Relaxed surfaces of VMg3O4 (Pm-3m)

Miller indices refer to the conventional cell with roughly a = 4.2 Å. A slab's termination, or an adsorbate's site, needn't be the most stable one. Unless it was free, the lattice is the bulk crystal's, which may come from another functional.

A (100) slab (18 Mg, 24 O and 6 V atoms), relaxed in r2SCAN+U with the first 16 atoms held:
48
Lattice="6.0011 0 0 0 6.0011 0 0 0 25.1686" pbc="T T F"
O 0 0 11.523
O 3.001 0 11.523
Mg 1.5 1.5 11.523
Mg 4.501 1.5 11.523
O 0 3.001 11.523
O 3.001 3.001 11.523
Mg 1.5 4.501 11.523
Mg 4.501 4.501 11.523
V 0 0 13.645
Mg 3.001 0 13.645
O 1.5 1.5 13.645
O 4.501 1.5 13.645
Mg 0 3.001 13.645
V 3.001 3.001 13.645
O 1.5 4.501 13.645
O 4.501 4.501 13.645
O 0 0 7.209
O 3.001 3.001 7.209
O 3.001 0 7.308
Mg 1.5 1.5 7.321
Mg 4.501 1.5 7.321
O 0 3.001 7.308
Mg 1.5 4.501 7.321
Mg 4.501 4.501 7.321
V 0 0 9.389
Mg 3.001 0 9.408
O 1.5 1.5 9.413
O 4.501 1.5 9.413
Mg 0 3.001 9.408
V 3.001 3.001 9.389
O 1.5 4.501 9.413
O 4.501 4.501 9.413
O 3.001 0 15.742
O 0 3.001 15.742
O 0 0 15.785
Mg 1.5 1.5 15.767
Mg 4.501 1.5 15.767
O 3.001 3.001 15.785
Mg 1.5 4.501 15.767
Mg 4.501 4.501 15.767
Mg 3.001 0 17.82
Mg 0 3.001 17.82
V 0 0 17.898
O 1.5 1.5 17.87
O 4.501 1.5 17.87
V 3.001 3.001 17.898
O 1.5 4.501 17.87
O 4.501 4.501 17.87
